Relaxed structures: amorphous Si47Al25Zn16La12 oxide

A learned potential made each cell by melting and quenching, and DFT then relaxed it at 0 K.

A cell of the glass, with its volume free (Al9La5O63Si18Zn6), relaxed in r2SCAN+rVV10:
101
Lattice="10.9582 0 0 0 10.9582 0 0 0 10.9582" pbc="T T T"
Si 2.596 10.205 -0.001
O 9.301 10.435 0.008
O 9.015 3.591 0.223
O 7.532 1.49 0.282
O 3.653 5.945 0.423
O 3.334 8.838 0.397
O 1.06 10.258 0.517
O 3.524 0.473 0.58
O 6.081 4.349 0.596
Si 7.863 10.898 0.594
O 1.09 7.19 0.783
O 8.09 7.607 0.921
O 0.558 4.57 1.018
Si 0.878 2.98 1.138
O 2.513 2.897 1.416
Zn 7.774 3.869 1.689
La 10.319 9.071 1.652
Si 3.342 1.533 1.758
Si 0.659 5.999 1.833
O 7.981 10.638 2.194
O 4.701 2.15 2.299
La 4.145 4.708 2.305
O 10.199 6.553 2.356
Al 8.47 6.906 2.529
O 0.353 2.345 2.594
O 7.497 5.5 2.676
O 2.451 0.713 2.916
O 1.802 5.83 2.963
O 10.602 0.023 3.126
O 7.635 2.428 3.069
Zn 9.104 1.307 3.156
Si 0.904 1.003 3.438
O 8.577 8.43 3.367
Al 5.956 2.032 3.538
O 5.854 8.676 3.462
Zn 4.338 10.072 3.533
Al 7.33 9.701 3.649
O 5.926 0.182 3.723
O 4.352 6.584 3.695
O 5.744 3.99 3.919
Zn 2.506 6.95 4.347
Al 7.234 4.905 4.353
Si 5.504 7.416 4.403
O 3.015 8.953 4.502
O 8.921 4.662 4.662
O 6.792 6.589 4.89
O 1.022 0.991 5.06
O 3.533 4.287 5.103
O 5.163 2.103 5.167
O 9.779 2.23 5.314
O 0.463 4.268 5.514
O 7.566 10.007 5.452
Si 5.009 3.674 5.61
Si 9.879 3.894 5.648
Zn 5.785 0.45 5.852
O 4.985 7.958 5.91
Al 2.064 4.674 6.024
Si 3.689 8.994 5.999
O 6.577 4.345 6.099
Si 10.787 1.229 6.162
O 2.137 6.452 6.224
O 4.165 10.519 6.285
O 9.816 10.907 6.596
Si 8.187 10.763 6.748
O 7.358 1.207 6.795
O 9.301 3.961 7.193
Zn 7.554 3.034 7.315
O 4.686 3.546 7.258
La 6.87 6.529 7.276
O 2.845 8.779 7.333
O 8.947 7.182 7.36
O 2.131 3.752 7.519
O 0.442 1.668 7.566
Al 1.776 7.343 7.775
O 3.513 1.401 8.144
Si 3.456 2.983 8.15
O 0.36 8.532 8.079
Al 3.662 10.621 8.109
O 7.869 10.043 8.199
O 0.304 6.094 8.307
Si 10.217 7.351 8.325
O 5.206 9.909 8.603
La 0.068 3.726 8.863
O 5.464 5.475 9.144
O 9.258 1.831 9.155
O 2.75 6.76 9.206
Si 6.625 9.614 9.217
O 7.123 3.322 9.32
La 10.909 10.956 9.292
O 6.948 7.999 9.403
O 2.414 10.377 9.357
O 3.436 3.687 9.623
Al 3.798 5.376 9.722
O 9.607 7.664 9.839
O 7.844 5.719 9.896
Si 6.553 4.698 10.079
Si 8.307 2.502 10.24
Si 8.112 7.267 10.334
O 0.566 2.213 10.736
O 6.703 10.118 10.749
Al 2.654 7.312 10.952

A cell of the glass, with its volume free (Al10La4O63Si18Zn6), relaxed in r2SCAN+rVV10:
101
Lattice="10.9251 0 0 0 10.9251 0 0 0 10.9251" pbc="T T T"
O 0.167 3.778 0.018
O 4.886 5.419 0.089
Si 1.596 4.556 0.423
O 3.314 9.78 0.354
O 9.174 6.377 0.519
La 5.682 8.946 0.492
O 7.182 10.746 0.663
O 2.699 3.408 0.844
O 9.9 1.599 1.141
Si 7.422 4 1.078
Si 10.331 3.135 1.331
Al 10.76 0.087 1.369
O 1.421 5.785 1.413
O 8.962 3.957 1.591
Si 5.253 5.709 1.645
O 1.254 8.592 1.588
O 6.899 5.466 1.686
Si 2.353 9.732 1.681
O 1.553 0.271 1.816
Zn 2.76 1.881 1.896
O 6.623 2.879 1.9
O 4.794 7.241 1.904
Al 8.526 6.555 2.158
O 7.454 7.979 2.17
O 9.548 10.235 2.332
Al 0.879 7.106 2.412
O 0.456 3.315 2.535
O 4.258 1.01 2.579
La 7.676 0.852 2.733
O 4.581 4.834 2.822
O 10.097 7.345 2.791
O 3.236 9.509 3.021
O 5.807 9.848 3.02
Zn 3.556 6.556 3.414
Al 9.525 8.877 3.395
Si 4.387 10.587 3.454
Al 6.54 8.327 3.636
Zn 5.72 3.393 3.732
O 8.319 5.872 3.775
O 1.815 7.048 3.944
O 0.005 1.309 4.243
Al 0.243 3.054 4.26
O 6.475 1.575 4.439
O 5.233 7.397 4.502
O 8.044 8.92 4.466
O 10.883 9.432 4.478
O 9.638 3.732 4.737
Si 8.424 4.756 4.88
O 4.307 10.792 5.035
O 1.639 3.715 5.125
Si 10.761 0.021 5.162
O 4.212 2.774 5.187
O 6.91 4.19 5.201
Al 5.151 1.313 5.504
O 3.852 5.294 5.514
Si 3.117 3.81 5.782
Si 4.831 6.591 5.868
O 9.337 10.873 5.911
La 1.27 8.073 6
Al 8.373 9.436 6.142
O 1.154 10.878 6.185
O 8.579 5.433 6.442
O 6.14 6.346 6.706
O 3.696 7.474 6.691
O 9.313 8.069 6.784
O 0.158 6.164 6.939
O 6.848 9.752 6.864
Al 6.821 4.701 6.986
O 5.304 1.019 7.239
Si 9.523 6.538 7.218
O 2.897 3.484 7.377
Si 0.899 0.535 7.712
O 0.183 1.958 7.72
O 7.353 3.218 7.787
Si 5.74 10.451 7.753
O 4.358 9.649 7.887
Zn 3.751 1.85 8.228
La 0.656 4.078 8.193
Si 3.727 8.198 8.177
O 0.027 10.141 8.227
O 5.774 4.789 8.538
O 2.164 8.43 8.469
O 2.272 0.605 8.605
O 9.19 6.125 8.767
Si 6.563 3.238 9.218
O 4.606 7.463 9.293
O 6.212 10.527 9.319
O 8.806 10.894 9.439
O 4.989 2.626 9.509
Al 5.743 6.152 9.602
Si 10.047 9.907 9.552
O 2.139 4.898 9.829
O 9.49 8.43 9.788
Zn 2.081 9.904 9.776
O 7.33 1.961 10
O 7.095 7.227 10.031
Si 7.414 0.407 10.106
Si 8.73 7.021 10.075
Zn 3.861 3.956 10.191
O 7.201 4.259 10.426
O 0.185 10.333 10.696

A cell of the glass, with its volume free (Al9La5O61Si17Zn6), relaxed in r2SCAN+rVV10:
98
Lattice="11.219 0 0 0 11.219 0 0 0 11.219" pbc="T T T"
O 5.451 4.547 0.006
O 5.418 0.223 0.095
O 0.208 10.867 0.08
Zn 7.16 0.93 0.313
O 8.602 4.353 0.399
Al 1.852 10.424 0.355
Al 10.225 4.951 0.452
Si 4.174 5.416 0.59
Al 6.95 3.787 0.812
O 8.443 10.834 0.819
O 0.298 3.815 0.926
O 4.462 6.953 0.94
O 10.785 6.231 1.443
O 3.902 1.854 1.502
O 9.384 8.637 1.51
O 1.252 1.716 1.846
O 7.431 2.306 1.923
O 3.39 4.724 1.868
Zn 1.494 5.376 1.985
O 2.582 10.715 2.006
Si 8.502 9.86 2.107
Si 2.679 1.097 2.298
Si 0.321 2.966 2.335
O 6.449 4.666 2.304
Al 9.767 7.217 2.444
O 10.079 2.32 2.459
La 3.711 8.362 2.473
O 7.031 9.45 2.753
O 8.274 6.53 2.94
O 1.791 6.992 2.983
Si 8.577 2.495 3.058
O 0.938 3.965 3.429
Si 7.522 5.225 3.398
O 9.358 10.394 3.403
La 4.578 3.775 3.604
O 8.537 3.992 3.687
O 2.898 1.709 3.786
O 4.464 6.921 4.043
O 10.542 7.535 4.033
O 8.528 1.463 4.287
Si 1.001 7.416 4.318
Si 6.488 9.538 4.308
O 5.026 10.25 4.333
O 6.493 5.41 4.662
Si 8.835 11.167 4.741
O 5.677 2.05 4.772
O 1.572 8.805 4.818
O 0.79 0.441 4.944
O 6.556 8.105 5.048
Si 5.646 6.768 5.103
Si 2.048 1.357 5.197
O 7.402 10.545 5.16
Al 4.992 0.501 5.385
Zn 1.536 4.479 5.366
O 0.717 6.238 5.484
Zn 0.211 9.928 5.559
O 3.557 4.518 5.661
Al 10.162 6.887 5.768
O 3.293 0.618 5.933
O 1.479 2.676 5.94
O 9.785 11.036 6.008
O 8.823 5.904 6.084
Al 6.501 2.326 6.388
O 8.156 2.868 6.541
O 5.209 6.337 6.606
O 10.43 8.418 6.655
Si 4.555 4.87 6.897
O 5.707 0.842 6.984
La 10.56 1.807 7.053
Al 8.55 4.507 7.095
O 5.603 3.656 7.175
O 10.378 4.271 7.406
La 3.51 0.665 8.297
Si 10.674 8.364 8.297
O 1.142 1.281 8.405
O 3.954 4.94 8.403
O 10.784 6.729 8.445
O 1.407 4.839 8.63
Si 11.04 5.163 8.576
O 0.909 9.027 8.607
O 7.814 4.49 8.705
O 3.428 9.726 8.692
O 2.674 7.174 8.908
Si 2.72 5.615 9.188
Zn 5.781 3.626 9.35
Si 2.367 8.716 9.303
O 9.586 9.006 9.257
O 9.696 2.155 9.382
O 4.348 2.298 9.94
Al 8.639 3.494 9.889
O 10.381 4.666 9.96
La 0.45 1.817 10.443
O 7.142 2.658 10.56
O 2.911 5.292 10.742
O 2.765 0.541 10.808
O 2.268 8.869 10.949
Zn 9.866 9.831 10.901
Si 4.23 1.263 11.185

A cell of the glass, with its volume free (Al10La4O63Si18Zn6), relaxed in r2SCAN+rVV10:
101
Lattice="11.0424 0 0 0 11.0424 0 0 0 11.0424" pbc="T T T"
O 3.589 10.704 0.025
Si 10.414 0.508 0.064
O 2.932 8.277 0.126
O 7.783 9.083 0.198
O 9.519 6.899 0.393
O 10.618 2.029 0.5
La 0.465 8.478 0.63
O 7.442 0.464 0.906
O 2.602 1.903 0.956
O 6.013 6.96 1.238
O 9.852 10.474 1.214
Si 8.223 10.105 1.309
O 7.175 3.821 1.432
O 10.174 4.536 1.357
O 3.484 6.185 1.455
Si 10.549 3.061 1.72
Al 9.866 6.1 1.973
Zn 7.209 2.01 2.111
Si 4.801 6.714 2.28
O 0.229 7.02 2.434
Si 2.308 2.261 2.53
O 9.283 2.43 2.614
O 0.854 2.952 2.601
Zn 7.114 5.167 2.84
O 7.864 9.546 2.783
O 3.441 3.291 3.028
O 8.436 6.593 2.979
O 1.336 9.42 3.144
O 4.717 7.999 3.243
O 2.277 0.88 3.344
O 5.113 5.38 3.273
O 6.396 1.329 3.743
Al 8.442 8.166 3.818
Al 0.637 7.854 3.947
La 5.744 10.172 4.017
Si 9.076 3.175 4.055
Si 4.052 4.319 4.143
O 9.978 4.5 4.078
Si 2.051 10.508 4.138
O 7.534 3.699 4.194
O 10.063 8.581 4.223
O 3.561 10.117 4.629
O 2.93 5.145 4.9
Al 6.416 2.577 4.997
O 2.074 7.723 4.998
Zn 3.891 8.122 5.043
O 9.406 2.12 5.148
O 4.994 3.503 5.145
O 0.186 6.35 5.204
O 7.392 8.543 5.195
Zn 10.426 9.893 5.498
O 1.124 10.725 5.489
Si 10.152 5.211 5.567
Al 1.853 6.174 5.803
O 8.74 5.662 6.129
O 8.927 10.797 6.309
O 6.157 10.559 6.422
O 10.999 4.151 6.465
Al 8.938 1.453 6.627
O 7.102 1.915 6.593
O 4.877 7.7 6.607
Al 7.68 9.633 6.582
La 6.898 6.609 7.14
O 10.899 8.768 7.114
O 1.787 2.315 7.157
Si 6.057 0.825 7.427
O 4.61 1.465 7.537
O 2.046 6.312 7.529
O 10.337 1.769 7.624
Si 0.366 3.029 7.589
O 8.361 8.629 7.841
Zn 3.479 7.544 7.883
La 1.078 10.697 7.907
O 5.536 5.092 7.95
Al 3.221 2.327 8.182
Si 9.917 8.325 8.329
O 6.839 0.302 8.723
O 9.819 6.713 8.819
O 2.973 9.316 8.774
O 0.436 3.755 9.004
Zn 1.104 5.473 8.974
O 3.566 3.739 9.096
O 2.476 1.206 9.344
Si 4.709 4.835 9.274
O 10.635 9.103 9.565
O 7.362 6.95 9.713
O 3.924 6.258 9.767
O 9.366 0.469 9.914
Al 7.672 0.853 10.134
Si 8.819 6.314 10.088
O 5.267 8.834 10.115
O 7.225 2.484 10.211
O 8.427 4.752 10.235
Si 3.768 9.332 10.199
O 5.691 4.571 10.532
O 1.419 6.314 10.706
Si 7.144 3.934 10.835
Si 2.432 0.781 10.878
Al 6.531 7.936 10.89
O 0.945 11.021 10.923
Si 2.95 6.624 11.035

A cell of the glass, with its volume free (Al9La5O63Si18Zn6), relaxed in r2SCAN+rVV10:
101
Lattice="11.0567 0 0 0 11.0567 0 0 0 11.0567" pbc="T T T"
O 2.648 4.782 0.171
O 6.964 7.382 0.232
O 10.351 1.355 0.256
Si 1.482 5.863 0.642
Al 10.614 10.645 0.65
O 5.97 0.802 0.934
Si 3.09 3.316 0.908
O 0.097 5.042 0.967
O 8.895 10.143 1.108
O 1.092 9.72 1.198
Si 9.642 5.715 1.281
O 3.619 10.773 1.272
O 5.855 9.396 1.422
O 4.524 6.779 1.596
O 1.811 2.694 1.691
La 6.525 3.015 1.679
O 8.776 4.416 1.681
Al 6.06 7.685 1.696
Si 5.169 10.8 1.878
O 4.256 3.549 1.989
O 1.938 6.389 2.099
La 10.588 2.83 2.187
Al 2.413 9.99 2.355
O 10.525 0.232 2.55
O 9.698 6.746 2.536
Si 8.988 10.737 2.62
Si 3.33 6.921 2.709
O 8.153 1.134 2.785
O 3.171 8.53 3.036
O 6.48 7.365 3.331
Zn 2.544 1.938 3.394
O 5.092 10.953 3.469
O 2.155 0.053 3.601
O 8.616 9.777 3.813
O 6.972 2.944 4.14
O 3.679 6.234 4.106
Si 9.76 6.322 4.114
O 0.669 2.436 4.229
O 10.635 4.955 4.151
Si 7.785 1.599 4.346
Zn 0.445 0.445 4.369
O 4.001 2.13 4.522
O 8.284 6.124 4.769
Si 6.934 7.016 4.846
O 10.329 7.584 4.93
Al 5.054 0.819 5.049
O 6.934 0.399 5.099
O 9.254 1.409 5.085
Al 0.453 3.883 5.214
La 4.611 4.186 5.27
La 4.142 8.21 5.393
Al 7.861 9.9 5.365
O 0.116 10.063 5.465
O 6.942 8.476 5.626
O 5.75 6.279 5.66
O 1.734 7.793 5.689
O 2.07 4.302 5.812
Si 0.262 8.541 5.756
O 4.563 10.599 6.303
O 5.564 2.079 6.399
Si 9.287 0.918 6.683
O 10.575 3.722 6.669
O 8.824 10.412 6.796
O 10.741 1.2 7.323
O 8.193 1.982 7.272
Si 2.227 4.355 7.45
Al 1.601 7.318 7.433
O 0.074 8.266 7.428
Si 6.622 1.928 7.591
O 3.818 4.181 7.685
O 3.139 8.1 7.744
Si 11.009 2.747 7.856
Si 4.82 10.891 7.884
O 1.586 5.717 7.995
O 6.322 0.427 8.209
O 1.525 3.043 8.166
Zn 9.832 9.316 8.534
O 3.774 0.797 8.644
O 6.229 3.07 8.656
O 5.014 9.516 8.78
Zn 4.166 2.795 8.956
O 10.152 2.86 9.209
Si 3.807 8.455 9.183
O 7.687 5.625 9.3
O 8.307 8.315 9.29
O 8.746 0.433 9.522
Al 7.121 4.073 9.799
O 4.401 7.218 9.895
O 2.734 9.403 10.003
Si 9.297 1.818 10.126
Si 8.056 6.941 10.146
O 10.884 9.726 10.142
La 7.128 10.079 10.405
Zn 3.331 0.373 10.511
O 8.072 2.779 10.643
O 3.479 2.352 10.712
O 1.301 7.101 10.703
Al 1.22 8.832 10.717
Zn 4.633 5.738 10.935
O 5.885 4.37 10.987
O 9.392 6.573 11.008

A cell of the glass, with its volume free (Al10La4O63Si18Zn6), relaxed in r2SCAN+rVV10:
101
Lattice="11.0621 0 0 0 11.0621 0 0 0 11.0621" pbc="T T T"
O 10.606 0.606 0.091
Al 9.257 6.311 0.15
Si 10.34 10.118 0.102
Zn 1.251 1.337 0.384
O 7.94 7.387 0.444
O 1.371 7.527 0.403
O 6.283 9.47 0.387
Al 4.625 8.881 0.483
Al 2.649 6.327 0.739
O 7.883 2.642 0.865
Si 7.747 8.926 0.876
O 0.757 3.589 1.039
O 3.529 10.012 1.191
O 4.042 7.305 1.376
O 10.695 9.331 1.499
O 10.174 6.427 1.657
Al 0.31 7.714 1.834
O 3.096 3.244 1.98
O 1.605 0.554 2.112
O 5.615 3.091 2.129
O 2.022 5.632 2.205
Si 7.195 2.996 2.28
Si 1.729 4.04 2.282
O 8.145 9.216 2.431
Si 3.076 10.981 2.382
O 4.227 1.004 2.689
O 7.643 4.569 2.686
Si 4.27 2.614 2.89
Si 4.654 7.209 2.949
O 5.68 8.419 2.933
O 5.361 5.758 3.11
Zn 9.37 5.633 3.186
O 7.623 1.995 3.43
O 0.945 8.112 3.372
Al 7.227 8.535 3.747
La 11.055 10.43 3.656
O 1.255 3.639 3.791
Si 6.773 5.441 3.803
O 2.771 10.221 3.817
O 7.713 6.769 3.958
O 9.76 3.65 4.081
O 3.775 7.313 4.288
O 4.144 3.092 4.404
O 10.893 5.784 4.447
Al 8.848 2.258 4.593
Si 0.075 4.194 4.752
O 9.771 0.835 4.932
Al 0.552 7.305 4.861
O 6.694 4.611 5.176
O 10.331 8.508 5.231
O 7.075 9.353 5.259
Si 2.943 10.551 5.405
O 3.835 0.703 5.794
Si 3.411 7.658 5.822
O 1.918 7.033 5.937
O 1.346 10.697 5.851
Al 4.071 2.391 5.99
O 3.517 9.229 6.111
O 8.3 2.812 6.238
O 0.233 3.951 6.33
Si 6.872 3.604 6.464
O 5.658 2.626 6.69
Si 10.002 8.285 6.823
Si 7.303 9.465 6.838
Zn 9.271 0.947 6.856
O 10.503 6.784 7.107
O 4.256 7.039 7.08
O 2.885 2.931 7.191
O 8.443 8.352 7.231
O 7.826 10.926 7.381
O 10.766 9.53 7.524
Si 0.804 10.717 7.453
O 11.012 1.045 7.646
Zn 1.073 2.58 7.649
O 7.072 4.605 7.775
O 6.062 9.192 7.849
La 2.451 5.46 7.941
La 9.721 4.941 8.107
O 2.052 10.705 8.394
Al 5.116 7.864 8.476
O 4.484 4.361 8.634
O 1.709 7.412 8.841
Zn 3.88 2.476 9.006
O 0.606 4.087 8.984
Si 5.928 4.942 8.994
O 5.947 6.527 9.189
Zn 3.681 10.464 9.17
O 8.216 2.366 9.348
O 4.879 0.859 9.37
La 7.011 0.308 9.571
O 4.243 8.69 9.811
O 10.387 6.772 9.938
Si 0.645 7.755 9.943
O 2.27 2.299 10.148
O 0.104 9.278 10.053
O 6.442 4.118 10.301
Si 7.909 3.433 10.503
Al 1.494 3.827 10.5
O 8.929 4.713 10.522
O 2.574 5.212 10.497
O 8.702 9.896 10.959
